Relaxed structures: Pnma CaTiO3(010) on C2221 Y3TaO7(010)

2 cells of CaTiO3(010) on 1 of Y3TaO7(010), with [10-1] along [001]; the film is strained by −1.9% and −3.4% in the plane and +2.1% along its normal. The learned potential PET-MAD placed the film on the substrate, for up to three pairs of terminations. DFT then relaxed up to 6 Å on each side of the interface, with the rest of the substrate held and the rest of the film rigid, and the same atoms of each slab alone.

The interface (20 Ca, 116 O, 8 Ta, 20 Ti and 24 Y atoms), relaxed in r2SCAN+rVV10:
188
Lattice="7.4245 0 0 0 7.4513 0 0 0 56" pbc="T T F"
O 1.857 7.445 7.455
Y 1.898 1.614 8.734
Y 1.816 5.825 8.736
O 1.857 3.72 9.482
O 7.311 1.581 9.742
O 3.827 5.861 9.747
O 3.884 1.573 9.782
O 7.254 5.867 9.79
O 1.857 7.448 10.358
Ta 3.769 0.025 10.921
Ta 7.372 7.423 10.921
Y 0.109 3.518 11.004
Y 3.6 3.925 11.009
O 5.569 7.449 11.69
O 5.569 3.727 12.099
O 0.178 1.525 12.295
O 3.531 5.932 12.299
O 3.42 1.295 12.382
O 1.853 3.727 12.362
O 0.297 6.171 12.391
Y 5.521 1.727 13.397
Y 5.618 5.725 13.396
Y 1.804 1.944 13.763
Y 1.91 5.505 13.767
O 5.568 0 14.764
O 1.856 0 14.865
O 3.9 2.202 14.928
O 7.117 2.353 14.881
O 4.02 5.098 14.881
O 7.236 5.249 14.928
O 1.856 3.726 15.512
Y 3.712 0.195 16.216
Ta 0 3.718 16.216
Ta 3.712 3.733 16.216
Y 0 7.256 16.216
O 5.568 3.726 16.921
O 3.524 2.202 17.504
O 0.188 5.249 17.504
O 5.568 0 17.567
O 0.308 2.353 17.551
O 3.405 5.098 17.551
O 1.856 0 17.669
Y 5.622 1.991 18.649
Y 5.515 5.46 18.649
Y 1.91 1.735 19.017
Y 1.802 5.716 19.017
O 5.568 3.726 19.997
O 4.02 1.372 20.114
O 1.856 3.726 20.098
O 7.117 6.079 20.114
O 7.236 1.524 20.162
O 3.9 5.928 20.162
O 1.856 0 20.745
Ta 3.712 0.008 21.45
Y 0 3.531 21.45
Y 3.712 3.921 21.45
Ta 0 7.444 21.45
O 5.568 0 22.154
O 0.188 1.524 22.737
O 3.524 5.928 22.737
O 3.405 1.372 22.785
O 5.568 3.726 22.801
O 0.308 6.079 22.785
O 1.856 3.726 22.902
Y 5.561 5.67 23.809
Y 5.495 1.824 23.917
Y 1.843 2.024 24.311
Y 1.954 5.429 24.26
O 5.534 7.433 25.097
O 3.997 4.93 25.211
O 3.874 2.308 25.303
O 7.186 5.129 25.32
O 1.86 7.421 25.383
O 7.301 2.173 25.705
O 1.84 3.824 26.153
Y 7.273 7.346 26.381
Y 3.811 0.216 26.515
Ta 0.008 3.934 26.812
Ta 3.691 3.844 26.853
O 5.584 3.614 27.133
O 3.66 5.69 27.613
O 3.448 2.03 27.737
O 5.663 0.222 27.848
O 0.02 5.586 27.82
O 7.4 3.122 28.879
Y 5.518 5.758 29.029
Y 5.295 1.985 29.068
O 4.136 3.923 29.188
O 5.637 0.18 30.518
O 3.553 1.754 30.734
Ti 0.158 3.529 30.675
O 7.141 5.479 30.707
Ti 3.728 3.705 30.926
O 1.918 3.947 31.053
O 5.715 3.301 31.172
O 4.164 5.586 31.25
Ti 3.812 0.003 31.312
O 0.308 1.694 31.313
Ti 0.091 7.258 31.269
O 1.947 7.088 31.473
Ca 2.013 1.845 32.93
Ca 5.747 5.157 32.924
O 4.091 0.35 33.037
Ca 5.906 1.847 32.977
O 3.666 3.483 33.032
Ca 2.061 5.306 33.029
O 7.073 7.091 33.002
O 0.249 3.861 33.087
O 1.962 6.985 34.644
O 0.486 1.742 34.673
O 4.216 5.533 34.676
O 5.684 3.241 34.772
Ti 0.114 3.661 34.953
Ti 3.843 3.654 34.96
Ti 0.081 7.389 35.028
Ti 3.778 7.374 35.014
O 1.984 4.007 35.237
O 5.678 0.276 35.292
O 3.444 1.779 35.257
O 7.195 5.508 35.273
O 0.434 0.122 36.917
Ca 1.848 1.947 36.915
Ca 5.514 1.9 36.917
O 7.323 3.328 36.916
O 4.147 3.847 36.917
Ca 1.802 5.626 36.917
Ca 5.561 5.673 36.915
O 3.611 7.053 36.916
O 5.676 0.28 38.567
O 3.467 1.789 38.572
O 1.963 4.005 38.567
O 7.18 5.514 38.572
Ti 0.107 3.653 38.861
Ti 3.818 3.653 38.86
Ti 0.105 7.378 38.86
Ti 3.819 7.378 38.861
O 0.456 1.793 39.146
O 4.168 5.519 39.146
O 5.672 3.304 39.156
O 1.96 7.029 39.156
O 4.025 0.255 40.804
Ca 2.075 1.629 40.804
Ca 5.835 1.682 40.805
O 3.489 3.46 40.804
O 0.313 3.981 40.804
Ca 2.123 5.407 40.805
Ca 5.787 5.355 40.804
O 7.201 7.185 40.804
O 0.456 1.794 42.462
O 5.673 3.307 42.454
O 4.168 5.52 42.462
O 1.961 7.032 42.454
Ti 0.107 3.652 42.748
Ti 3.817 3.651 42.749
Ti 0.105 7.377 42.749
Ti 3.819 7.378 42.748
O 5.677 0.282 43.042
O 3.469 1.79 43.037
O 1.964 4.007 43.042
O 7.181 5.515 43.037
O 0.403 0.114 44.673
Ca 1.842 1.932 44.663
Ca 5.532 1.91 44.665
O 7.34 3.359 44.673
O 4.115 3.84 44.673
Ca 1.819 5.636 44.665
Ca 5.554 5.657 44.663
O 3.628 7.084 44.673
O 5.667 0.35 46.404
O 3.396 1.796 46.407
O 1.955 4.076 46.404
O 7.108 5.522 46.407
Ti 0.105 3.639 46.66
Ti 3.831 3.652 46.66
Ti 0.119 7.378 46.66
Ti 3.817 7.364 46.66
O 0.518 1.796 46.843
O 5.666 3.233 46.842
O 4.23 5.522 46.843
O 1.954 6.959 46.842
Ca 5.739 1.604 48.406
Ca 2.144 1.726 48.408
Ca 2.027 5.329 48.406
Ca 5.856 5.452 48.408
O 3.931 0.179 48.57
O 3.569 3.541 48.571
O 0.219 3.904 48.57
O 7.281 7.266 48.571

The strained slab of Pnma CaTiO3(010) alone (20 Ca, 60 O and 20 Ti atoms), relaxed in r2SCAN+rVV10:
100
Lattice="7.4245 0 0 0 7.4513 0 0 0 32" pbc="T T F"
O 5.668 0.269 7.114
O 3.478 1.795 7.146
O 1.956 3.995 7.114
O 7.191 5.52 7.146
Ti 3.786 3.539 7.515
Ti 0.216 3.672 7.516
Ti 0.074 7.265 7.514
Ti 3.928 7.398 7.516
O 0.307 1.816 7.696
O 5.648 3.452 7.687
O 4.019 5.541 7.696
O 1.936 7.177 7.686
Ca 2.023 1.592 9.242
Ca 5.862 1.731 9.233
Ca 5.735 5.318 9.243
Ca 2.15 5.457 9.233
O 4.066 0.258 9.352
O 3.473 3.412 9.352
O 0.354 3.984 9.352
O 7.185 7.138 9.352
O 0.465 1.78 10.987
O 5.678 3.287 10.974
O 4.177 5.505 10.987
O 1.966 7.013 10.973
Ti 0.096 3.657 11.3
Ti 3.809 3.66 11.299
Ti 0.097 7.385 11.299
Ti 3.808 7.383 11.3
O 5.681 0.258 11.605
O 3.481 1.778 11.593
O 1.968 3.984 11.605
O 7.193 5.503 11.593
O 0.433 0.121 13.219
Ca 1.847 1.947 13.217
Ca 5.513 1.899 13.219
O 7.322 3.327 13.218
O 4.145 3.846 13.219
Ca 1.8 5.625 13.219
Ca 5.559 5.672 13.217
O 3.61 7.053 13.218
O 5.674 0.279 14.868
O 3.466 1.788 14.874
O 1.962 4.005 14.868
O 7.178 5.514 14.874
Ti 0.105 3.652 15.162
Ti 3.816 3.652 15.162
Ti 0.104 7.378 15.162
Ti 3.818 7.378 15.162
O 0.454 1.793 15.448
O 4.166 5.518 15.448
O 5.671 3.303 15.457
O 1.958 7.029 15.457
O 4.024 0.255 17.106
Ca 2.073 1.628 17.106
Ca 5.834 1.681 17.107
O 3.487 3.459 17.106
O 0.311 3.98 17.106
Ca 2.122 5.407 17.107
Ca 5.785 5.354 17.106
O 7.199 7.185 17.106
O 0.455 1.794 18.763
O 5.671 3.306 18.756
O 4.167 5.519 18.763
O 1.959 7.032 18.756
Ti 0.105 3.651 19.049
Ti 3.818 7.377 19.049
Ti 3.816 3.651 19.051
Ti 0.103 7.376 19.051
O 5.675 0.281 19.344
O 3.468 1.789 19.339
O 1.963 4.007 19.344
O 7.18 5.515 19.339
O 0.402 0.114 20.975
Ca 1.84 1.931 20.965
Ca 5.53 1.91 20.967
O 7.339 3.358 20.975
O 4.114 3.839 20.975
Ca 1.818 5.635 20.967
Ca 5.552 5.657 20.965
O 3.627 7.084 20.975
O 5.665 0.35 22.705
O 3.394 1.796 22.708
O 1.953 4.075 22.705
O 7.106 5.521 22.708
Ti 0.103 3.638 22.962
Ti 3.83 3.652 22.962
Ti 0.118 7.377 22.962
Ti 3.816 7.364 22.962
O 0.516 1.795 23.145
O 5.665 3.233 23.144
O 4.228 5.521 23.145
O 1.953 6.958 23.144
Ca 5.738 1.603 24.707
Ca 2.143 1.726 24.71
Ca 2.026 5.329 24.707
Ca 5.855 5.451 24.71
O 3.929 0.178 24.872
O 3.567 3.54 24.873
O 0.217 3.904 24.872
O 7.279 7.266 24.873

The interface (20 Ca, 116 O, 8 Ta, 20 Ti and 24 Y atoms), relaxed in r2SCAN+rVV10:
188
Lattice="7.4245 0 0 0 7.4513 0 0 0 56" pbc="T T F"
O 1.857 7.445 7.258
Y 1.898 1.614 8.537
Y 1.816 5.825 8.539
O 1.857 3.72 9.285
O 7.311 1.581 9.545
O 3.827 5.861 9.55
O 3.884 1.573 9.585
O 7.254 5.867 9.593
O 1.857 7.448 10.161
Ta 3.769 0.025 10.724
Ta 7.372 7.423 10.724
Y 0.109 3.518 10.807
Y 3.6 3.925 10.812
O 5.569 7.449 11.492
O 5.569 3.727 11.902
O 0.178 1.525 12.098
O 3.531 5.932 12.102
O 3.42 1.295 12.185
O 1.853 3.727 12.165
O 0.297 6.171 12.194
Y 5.521 1.727 13.2
Y 5.618 5.725 13.199
Y 1.804 1.944 13.566
Y 1.91 5.505 13.57
O 5.568 0 14.567
O 1.856 0 14.668
O 3.9 2.202 14.731
O 7.117 2.353 14.684
O 4.02 5.098 14.684
O 7.236 5.249 14.731
O 1.856 3.726 15.315
Y 3.712 0.195 16.019
Ta 0 3.718 16.019
Ta 3.712 3.733 16.019
Y 0 7.256 16.019
O 5.568 3.726 16.724
O 3.524 2.202 17.307
O 0.188 5.249 17.307
O 5.568 0 17.37
O 0.308 2.353 17.354
O 3.405 5.098 17.354
O 1.856 0 17.472
Y 5.622 1.991 18.452
Y 5.515 5.46 18.452
Y 1.91 1.735 18.82
Y 1.802 5.716 18.82
O 5.568 3.726 19.8
O 4.02 1.372 19.917
O 1.856 3.726 19.901
O 7.117 6.079 19.917
O 7.236 1.524 19.965
O 3.9 5.928 19.965
O 1.856 0 20.548
Ta 3.712 0.008 21.253
Y 0 3.531 21.253
Y 3.712 3.921 21.253
Ta 0 7.444 21.253
O 5.568 0 21.957
O 0.188 1.524 22.54
O 3.524 5.928 22.54
O 3.405 1.372 22.587
O 5.568 3.726 22.604
O 0.308 6.079 22.587
O 1.856 3.726 22.705
Y 5.537 1.783 23.658
Y 5.607 5.657 23.707
Y 1.802 2.009 24.066
Y 1.897 5.439 24.082
O 5.622 0.015 24.974
O 3.908 2.213 25.15
O 7.153 2.408 25.082
O 7.243 5.225 25.16
O 1.847 0.004 25.292
O 3.957 5.214 25.284
O 1.867 3.706 25.792
Y 3.852 0.225 26.265
Y 7.322 7.186 26.364
Ta 0.045 3.644 26.573
Ta 3.652 3.728 26.628
O 5.568 3.691 27.011
O 0.181 2.112 27.725
O 3.584 2.059 27.724
O 0.154 5.281 27.717
O 5.54 7.369 27.734
O 3.481 4.964 28.044
Y 5.567 1.9 28.724
Y 5.572 5.405 28.756
O 5.833 3.643 29.809
O 5.578 6.044 30.91
O 5.221 1.428 30.951
O 1.939 1.987 31.064
Ca 3.827 3.494 31.107
Ca 0.218 3.667 31.085
O 1.566 5.57 31.067
Ca 0.033 7.312 31.224
Ca 3.636 7.289 31.219
O 5.877 3.698 32.623
O 3.648 5.162 32.68
O 7.342 1.445 32.774
Ti 1.805 1.845 32.932
Ti 5.51 1.81 32.941
Ti 1.792 5.559 32.947
O 2.178 7.438 32.896
Ti 5.48 5.546 32.961
O 3.657 2.262 33.169
O 1.389 3.713 33.2
O 7.33 5.964 33.176
O 5.082 7.418 33.265
Ca 7.215 0.098 34.917
O 1.583 1.58 34.942
O 5.784 2.04 34.897
Ca 3.48 3.796 34.926
Ca 7.253 3.824 34.923
O 5.309 5.227 34.882
O 2.093 5.729 34.934
Ca 3.494 0.126 34.953
O 3.642 2.185 36.559
O 1.433 3.694 36.565
O 7.354 5.911 36.559
O 5.146 7.42 36.565
Ti 1.785 1.833 36.853
Ti 5.496 1.833 36.852
Ti 1.784 5.559 36.852
Ti 5.497 5.559 36.853
O 7.351 1.484 37.148
O 5.846 3.699 37.138
O 3.638 5.209 37.148
O 2.134 7.425 37.138
O 5.167 1.64 38.797
O 1.991 2.161 38.796
Ca 0.041 3.535 38.796
Ca 3.801 3.587 38.797
O 1.455 5.365 38.797
O 5.704 5.887 38.796
Ca 0.089 7.313 38.797
Ca 3.753 7.26 38.796
O 7.351 1.487 40.446
O 3.639 5.212 40.446
O 5.847 3.7 40.454
O 2.134 7.426 40.454
Ti 1.785 1.832 40.74
Ti 5.495 1.831 40.741
Ti 1.783 5.557 40.741
Ti 5.497 5.558 40.74
O 3.643 2.187 41.035
O 1.435 3.695 41.029
O 7.355 5.913 41.035
O 5.147 7.421 41.029
Ca 3.527 0.127 42.684
Ca 7.192 0.08 42.686
O 1.577 1.508 42.685
O 5.825 2.027 42.685
Ca 3.48 3.806 42.686
Ca 7.239 3.853 42.684
O 5.289 5.233 42.685
O 2.113 5.753 42.685
O 3.648 2.166 44.301
O 1.448 3.685 44.311
O 7.36 5.891 44.301
O 5.161 7.41 44.311
Ti 1.77 1.836 44.591
Ti 5.488 1.843 44.592
Ti 1.776 5.569 44.592
Ti 5.482 5.562 44.591
O 7.356 1.465 44.92
O 5.859 3.688 44.906
O 3.644 5.19 44.92
O 2.147 7.414 44.906
O 5.152 1.601 46.539
O 2.024 2.163 46.539
O 1.44 5.327 46.539
O 5.736 5.888 46.539
Ca 7.413 3.502 46.649
Ca 3.701 7.228 46.649
Ca 3.824 3.635 46.656
Ca 0.112 7.361 46.656
O 1.988 -0.001 48.212
O 7.325 1.631 48.217
O 5.7 3.725 48.212
O 3.612 5.356 48.217
Ti 5.467 1.719 48.374
Ti 1.895 1.852 48.374
Ti 1.754 5.445 48.374
Ti 5.607 5.578 48.374
O 1.442 3.702 48.749
O 5.154 7.428 48.749
O 3.635 2.178 48.776
O 7.347 5.903 48.776

The strained slab of Pnma CaTiO3(010) alone (20 Ca, 60 O and 20 Ti atoms), relaxed in r2SCAN+rVV10:
100
Lattice="7.4245 0 0 0 7.4513 0 0 0 32" pbc="T T F"
O 5.251 1.717 7.114
O 1.893 2.07 7.114
O 1.548 5.44 7.113
O 5.616 5.797 7.114
Ca 3.698 3.509 7.283
Ca 0.109 3.632 7.281
Ca -0.001 7.235 7.284
Ca 3.823 7.35 7.281
O 7.347 1.396 8.855
O 5.925 3.696 8.855
O 3.638 5.123 8.853
O 2.211 7.422 8.853
Ti 1.78 1.813 9.033
Ti 5.51 1.831 9.029
Ti 5.496 5.538 9.031
Ti 1.801 5.556 9.035
O 3.634 2.256 9.283
O 1.361 3.697 9.279
O 7.35 5.981 9.283
O 5.073 7.423 9.279
Ca 3.522 0.117 11.029
Ca 7.2 0.086 11.028
O 1.592 1.54 11.012
O 5.787 2.018 11.012
Ca 3.494 3.811 11.029
Ca 7.232 3.839 11.029
O 5.307 5.266 11.012
O 2.08 5.743 11.011
O 3.642 2.182 12.655
O 1.434 3.691 12.661
O 7.354 5.908 12.655
O 5.146 7.417 12.661
Ti 1.786 1.83 12.949
Ti 5.496 1.83 12.949
Ti 1.784 5.556 12.949
Ti 5.498 5.556 12.949
O 7.351 1.481 13.245
O 5.847 3.696 13.235
O 3.639 5.206 13.245
O 2.134 7.422 13.235
O 5.167 1.637 14.893
O 1.992 2.158 14.893
Ca 0.041 3.532 14.893
Ca 3.802 3.584 14.894
O 1.455 5.362 14.893
O 5.704 5.884 14.893
Ca 0.09 7.31 14.894
Ca 3.753 7.257 14.893
O 7.352 1.484 16.543
O 3.639 5.209 16.543
O 5.847 3.697 16.55
O 2.135 7.423 16.55
Ti 1.786 1.829 16.837
Ti 5.496 1.828 16.838
Ti 1.784 5.554 16.838
Ti 5.498 5.555 16.837
O 3.643 2.184 17.131
O 1.436 3.692 17.126
O 7.355 5.91 17.131
O 5.148 7.418 17.126
Ca 3.527 0.124 18.78
Ca 7.193 0.077 18.782
O 1.578 1.505 18.781
O 5.825 2.024 18.782
Ca 3.481 3.803 18.782
Ca 7.239 3.85 18.78
O 5.29 5.23 18.781
O 2.113 5.75 18.782
O 3.648 2.163 20.397
O 1.449 3.682 20.407
O 7.361 5.888 20.397
O 5.161 7.407 20.407
Ti 1.771 1.833 20.688
Ti 5.488 1.841 20.688
Ti 1.776 5.566 20.688
Ti 5.483 5.559 20.688
O 7.357 1.462 21.017
O 5.859 3.685 21.002
O 3.645 5.187 21.017
O 2.147 7.411 21.002
O 5.153 1.598 22.636
O 2.024 2.159 22.636
O 1.44 5.324 22.636
O 5.736 5.885 22.636
Ca 7.413 3.499 22.745
Ca 3.701 7.225 22.745
Ca 3.825 3.632 22.753
Ca 0.113 7.358 22.753
O 7.325 1.628 24.314
O 5.7 3.722 24.309
O 3.613 5.353 24.314
O 1.988 7.448 24.309
Ti 5.467 1.716 24.471
Ti 1.896 1.849 24.471
Ti 1.755 5.442 24.471
Ti 5.608 5.575 24.471
O 1.443 3.699 24.845
O 5.155 7.425 24.845
O 3.635 2.175 24.872
O 7.347 5.9 24.872
